Relaxed point defects in PrAlO3 (I4/mcm)

Each is one defect in a periodic cell, named by the atoms that it adds and removes. Nearby atoms may have rearranged, and its site needn't be the most stable one. Unless it was free, the lattice is the bulk crystal's, which may come from another functional.

One O vacancy (Al16O47Pr16, charge +2), loosely relaxed in r2SCAN:
79
Lattice="-10.6404 0 0 0 -10.6404 0 -5.3202 -5.3202 7.5849" pbc="T T T"
Al -0.005 -10.629 0.001
O -3.808 -9.482 0.007
O -9.18 -9.371 -0.001
Al -2.646 -7.987 0.001
O -4.153 -6.812 0.008
Al -5.333 -5.315 0.001
O -9.126 -4.267 0.008
O -3.812 -4.16 0.006
O -6.47 -3.812 0.004
Al -7.972 -2.675 0.001
Al -2.664 -2.648 0
O -9.47 -1.497 0.008
O -4.154 -1.495 0.007
O -1.5 -1.149 -0.001
Al -5.307 -0.005 -0.001
O -8.101 -7.898 1.828
O -10.564 -5.446 1.83
O -10.63 -10.654 1.901
Pr -7.969 -10.674 1.91
O -5.319 -10.629 1.894
Pr -2.665 -10.649 1.883
Pr -5.264 -7.992 1.923
O -2.668 -7.966 1.9
O -5.33 -5.319 1.891
Pr -2.688 -5.313 1.909
O -7.972 -2.668 1.891
O -2.642 -2.655 1.895
Pr -10.652 -2.603 1.922
Pr -5.309 -2.648 1.877
Pr -10.717 -8.058 1.993
Pr -7.95 -5.293 1.966
Al -2.671 -13.291 3.792
O -11.807 -12.141 3.831
O -6.497 -12.124 3.779
O -9.153 -11.814 3.785
O -3.832 -11.814 3.751
Al -5.308 -10.653 3.792
Al -10.637 -10.649 3.804
O -12.112 -9.454 3.756
O -6.812 -9.472 3.794
O -9.464 -9.158 3.801
O -4.159 -9.149 3.823
Al -13.307 -7.979 3.804
Al -7.992 -7.97 3.794
O -11.817 -6.807 3.809
O -6.493 -6.814 3.76
O -9.145 -6.486 3.823
O -3.831 -6.494 3.785
Al -10.629 -5.334 3.793
Al -5.313 -5.329 3.782
O -12.13 -4.154 3.795
O -6.786 -4.128 3.839
O -9.472 -3.834 3.752
O -4.141 -3.839 3.772
Al -7.987 -2.655 3.782
Pr -5.389 -13.372 5.597
Pr -13.267 -10.605 5.618
Pr -10.577 -13.313 5.664
O -8.006 -13.286 5.685
O -5.235 -10.767 5.75
O -10.629 -10.652 5.695
Pr -8.014 -10.637 5.673
O -13.315 -7.976 5.695
Pr -10.629 -7.972 5.706
O -7.973 -7.977 5.69
Pr -5.328 -7.922 5.662
Pr -13.298 -5.353 5.672
O -10.631 -5.31 5.69
Pr -8.001 -5.34 5.718
O -5.3 -5.345 5.685
O -13.429 -13.221 5.751
O -11.745 -14.47 7.583
O -6.485 -14.468 7.571
Al -13.151 -13.409 7.584
O -12.243 -11.788 7.584
O -6.708 -11.842 7.577
Al -5.428 -10.492 7.583
O -6.488 -9.086 7.581
O -12.139 -6.473 7.582

One O vacancy (Al16O47Pr16), relaxed in r2SCAN:
79
Lattice="-10.6404 0 0 0 -10.6404 0 -5.3202 -5.3202 7.5849" pbc="T T T"
O -9.148 -9.459 0
O -3.811 -9.494 0.002
O -1.156 -9.137 0.007
Al -2.66 -7.988 0.001
Al -5.315 -5.316 0
O -3.805 -4.174 0.001
O -6.47 -3.809 0.003
Al -7.976 -2.654 0
Al -2.665 -2.659 0
Al -5.319 -0.004 0
Al -0.007 0 0.002
O -10.634 -10.651 1.895
Pr -7.981 -10.639 1.902
O -5.321 -10.642 1.896
Pr -2.654 -10.635 1.9
Pr -10.617 -7.955 1.87
O -7.987 -7.975 1.889
Pr -5.314 -7.98 1.898
O -2.665 -7.97 1.894
O -10.639 -5.331 1.888
Pr -7.994 -5.335 1.885
O -5.313 -5.33 1.893
Pr -2.656 -5.325 1.901
Pr -10.642 -2.654 1.899
Pr -5.327 -2.664 1.909
O -2.657 -2.657 1.896
O -7.986 -2.647 1.893
Al -2.662 -13.297 3.79
O -11.784 -12.16 3.796
O -6.475 -12.142 3.797
O -9.132 -11.789 3.796
O -3.807 -11.787 3.791
Al -10.647 -10.636 3.79
Al -5.317 -10.643 3.79
O -12.17 -9.51 3.789
O -6.832 -9.49 3.795
O -9.493 -9.128 3.784
O -4.179 -9.123 3.791
Al -13.296 -7.987 3.79
Al -7.983 -7.98 3.796
O -11.788 -6.833 3.79
O -6.472 -6.831 3.791
O -9.132 -6.471 3.793
O -3.809 -6.471 3.796
Al -10.64 -5.323 3.796
Al -5.321 -5.314 3.792
O -12.15 -4.172 3.795
O -6.824 -4.164 3.783
O -9.491 -3.812 3.786
O -4.161 -3.814 3.792
Al -7.975 -2.661 3.792
O -13.299 -13.296 5.696
Pr -10.625 -13.296 5.684
O -7.991 -13.31 5.69
Pr -5.312 -13.292 5.718
Pr -13.301 -10.639 5.7
O -10.642 -10.634 5.689
Pr -7.988 -10.65 5.683
O -5.309 -10.635 5.696
O -13.299 -7.986 5.689
Pr -10.637 -7.978 5.682
O -7.981 -7.983 5.688
Pr -5.315 -7.966 5.686
Pr -13.312 -5.325 5.684
O -10.638 -5.317 5.688
Pr -7.982 -5.32 5.686
O -5.325 -5.326 5.69
O -11.785 -14.453 7.582
Al -13.274 -13.314 7.583
O -9.483 -12.145 7.582
O -12.151 -11.795 7.578
O -6.797 -11.81 7.577
Al -5.332 -10.614 7.583
O -14.453 -9.492 7.582
O -6.473 -9.126 7.582
O -14.807 -6.824 7.583
O -9.498 -6.838 7.584
O -12.155 -6.464 7.58
O -6.834 -6.47 7.582

One O vacancy (Al16O47Pr16, charge +1, atomic moments summing to 0.4 μB), loosely relaxed in r2SCAN:
79
Lattice="-10.6404 0 0 0 -10.6404 0 -5.3202 -5.3202 7.5849" pbc="T T T"
Al -0.004 -10.635 0
O -3.803 -9.489 0.009
O -9.146 -9.438 0.003
Al -2.655 -7.982 0
O -4.167 -6.82 0.005
Al -5.326 -5.315 0.001
O -9.131 -4.221 0.009
O -3.81 -4.167 0.006
Al -7.977 -2.665 0.001
Al -2.666 -2.649 0.001
O -9.483 -1.506 0.006
O -4.17 -1.506 -0.001
O -1.512 -1.141 -0.001
Al -5.314 -0.001 0.002
O -10.637 -10.651 1.896
Pr -7.976 -10.658 1.903
O -5.321 -10.642 1.9
Pr -2.662 -10.64 1.896
Pr -10.661 -7.997 1.927
Pr -5.29 -7.982 1.912
O -2.662 -7.965 1.896
O -8.033 -7.938 1.862
O -10.611 -5.381 1.862
Pr -7.963 -5.3 1.936
O -5.325 -5.323 1.893
Pr -2.675 -5.318 1.905
O -7.976 -2.654 1.893
Pr -5.321 -2.655 1.895
Pr -10.644 -2.629 1.914
O -2.654 -2.649 1.899
Al -2.668 -13.294 3.795
O -11.796 -12.149 3.812
O -6.484 -12.137 3.796
O -9.142 -11.797 3.788
O -3.816 -11.794 3.784
Al -10.642 -10.638 3.795
Al -5.316 -10.646 3.795
O -12.138 -9.477 3.772
O -6.825 -9.48 3.787
O -9.484 -9.136 3.789
O -4.169 -9.134 3.802
Al -13.299 -7.981 3.795
Al -7.988 -7.973 3.794
O -11.797 -6.823 3.802
O -6.481 -6.823 3.781
O -9.135 -6.474 3.802
O -3.819 -6.481 3.789
Al -10.635 -5.325 3.793
Al -5.318 -5.319 3.79
O -12.141 -4.163 3.79
O -6.811 -4.15 3.809
O -9.484 -3.818 3.769
O -4.158 -3.821 3.782
Al -7.98 -2.657 3.79
O -13.354 -13.271 5.719
Pr -10.601 -13.299 5.672
O -7.998 -13.299 5.688
Pr -5.341 -13.322 5.66
O -5.28 -10.682 5.719
Pr -13.288 -10.624 5.663
O -10.641 -10.64 5.692
Pr -8.006 -10.64 5.675
O -13.312 -7.989 5.692
Pr -10.631 -7.972 5.692
O -7.979 -7.978 5.689
Pr -5.319 -7.942 5.674
Pr -13.306 -5.342 5.676
O -10.631 -5.308 5.689
Pr -7.992 -5.327 5.702
O -5.311 -5.329 5.688
O -11.763 -14.454 7.579
O -6.47 -14.449 7.579
Al -13.21 -13.368 7.581
O -12.201 -11.791 7.583
O -6.776 -11.805 7.572
Al -5.388 -10.546 7.58
O -11.791 -9.13 7.582
O -6.479 -9.1 7.58
O -12.149 -6.468 7.577
